Relaxed structures: MoSTe on BiOI

In the stack, the two sheets are strained by up to about 3% to share a cell.

The stack (Bi22I22Mo18O22S18Te18), relaxed in r2SCAN+rVV10:
120
Lattice="8.8925 0 0 -3.6835 19.6834 0 0 0 27.4044" pbc="T T F"
I 4.446 0 7.001
I 0.878 1.789 7.001
I 6.202 3.579 7.001
I 2.633 5.368 7.001
I -0.935 7.158 7.001
I 4.389 8.947 7.001
I 0.82 10.737 7.001
I 6.144 12.526 7.001
I 2.576 14.315 7.001
I -0.993 16.105 7.001
I 4.331 17.894 7.001
Bi 7.108 0.895 8.853
Bi 3.54 2.684 8.853
Bi -0.029 4.474 8.853
Bi 5.295 6.263 8.853
Bi 1.727 8.052 8.853
Bi -1.842 9.842 8.853
Bi 3.482 11.631 8.853
Bi -0.086 13.421 8.853
Bi 5.238 15.21 8.853
Bi 1.669 17 8.853
Bi -1.899 18.789 8.853
O 0 0 10.08
O 2.663 0.895 10.08
O 5.324 1.789 10.08
O 7.986 2.684 10.08
O 1.756 3.579 10.08
O 4.417 4.474 10.081
O 7.08 5.369 10.08
O 0.849 6.263 10.081
O 3.511 7.158 10.08
O 6.173 8.053 10.081
O -0.058 8.947 10.08
O 2.605 9.842 10.081
O 5.267 10.736 10.08
O -0.964 11.631 10.081
O 1.698 12.526 10.08
O 4.36 13.42 10.081
O -1.87 14.316 10.08
O 0.792 15.21 10.081
O 3.454 16.105 10.08
O -2.777 16.999 10.081
O -0.115 17.894 10.08
O 2.547 18.789 10.081
Bi 4.446 0.001 11.298
Bi 0.878 1.79 11.298
Bi 6.203 3.578 11.298
Bi 2.634 5.368 11.298
Bi -0.935 7.158 11.298
Bi 4.389 8.948 11.298
Bi 0.82 10.736 11.298
Bi 6.144 12.526 11.299
Bi 2.576 14.316 11.298
Bi -0.993 16.104 11.297
Bi 4.331 17.894 11.298
I 7.107 0.897 13.158
I 3.539 2.683 13.159
I -0.03 4.471 13.157
I 5.292 6.263 13.156
I 1.725 8.054 13.159
I -1.84 9.842 13.161
I 3.484 11.631 13.16
I -0.087 13.421 13.16
I 5.239 15.209 13.159
I 1.672 16.998 13.156
I -1.898 18.791 13.154
Te 4.127 0.897 17.041
Te 0.958 1.992 17.039
Te 6.681 3.087 17.04
Te 3.512 4.182 17.044
Te 0.345 5.276 17.048
Te 6.071 6.367 17.049
Te 2.901 7.459 17.045
Te -0.27 8.553 17.042
Te 5.452 9.646 17.042
Te 2.283 10.739 17.043
Te -0.884 11.833 17.043
Te 4.841 12.928 17.042
Te 1.673 14.022 17.042
Te -1.497 15.116 17.042
Te 4.224 16.21 17.044
Te 1.055 17.303 17.05
Te 3.613 19.485 17.046
Te -2.112 18.393 17.051
Mo 0.308 0.171 18.937
Mo 6.032 1.264 18.935
Mo 2.863 2.358 18.934
Mo -0.306 3.451 18.935
Mo 5.418 4.544 18.937
Mo 2.249 5.638 18.938
Mo -0.92 6.732 18.939
Mo 4.804 7.825 18.937
Mo 1.635 8.918 18.936
Mo -1.534 10.012 18.935
Mo 4.19 11.106 18.935
Mo 1.021 12.199 18.936
Mo -2.148 13.293 18.936
Mo 3.576 14.386 18.936
Mo 0.407 15.48 18.936
Mo -2.762 16.573 18.937
Mo 2.962 17.667 18.938
Mo -0.207 18.761 18.938
S 4.127 0.898 20.405
S 0.958 1.992 20.404
S 6.682 3.085 20.405
S 3.513 4.178 20.405
S 0.344 5.272 20.405
S 6.068 6.365 20.406
S 2.899 7.459 20.405
S -0.27 8.553 20.405
S 5.454 9.646 20.405
S 2.285 10.74 20.405
S -0.884 11.833 20.405
S 4.84 12.927 20.405
S 1.671 14.02 20.405
S -1.497 15.114 20.405
S 4.226 16.207 20.405
S 1.057 17.301 20.406
S -2.112 18.394 20.406
S 3.612 19.488 20.405
